Relaxed crystal structures

Zn2O(SeO3) (P213), relaxed in r2SCAN:
{"group": "P2_13", "cell": {"a": 9.016}, "sites": [["Zn", "4a", 0.8803, 0.8803, 0.8803], ["Zn", "12b", 0.1491, 0.0959, 0.867], ["Se", "4a", 0.4643, 0.4643, 0.4643], ["Se", "4a", 0.2221, 0.2221, 0.2221], ["O", "4a", 0.0126, 0.0126, 0.0126], ["O", "4a", 0.7547, 0.7547, 0.7547], ["O", "12b", 0.2757, 0.4793, 0.4836], ["O", "12b", 0.2827, 0.1917, 0.0445]]}

Na6O(SeO4)2 (Fm-3m), relaxed in r2SCAN:
{"group": "Fm-3m", "cell": {"a": 9.876}, "sites": [["Na", "24e", 0.2372, 0, 0], ["Se", "8c", 0.25, 0.25, 0.25], ["O", "4a", 0, 0, 0], ["O", "32f", 0.3463, 0.3463, 0.3463]]}

Al2(SeO4)3 (P213), relaxed in r2SCAN:
{"group": "P2_13", "cell": {"a": 9.8}, "sites": [["Al", "4a", 0.588, 0.588, 0.588], ["Al", "4a", 0.8587, 0.8587, 0.8587], ["Se", "12b", 0.6292, 0.457, 0.2752], ["O", "12b", 0.6485, 0.4858, 0.4379], ["O", "12b", 0.7773, 0.4846, 0.2039], ["O", "12b", 0.5783, 0.2973, 0.2593], ["O", "12b", 0.5218, 0.557, 0.1977]]}
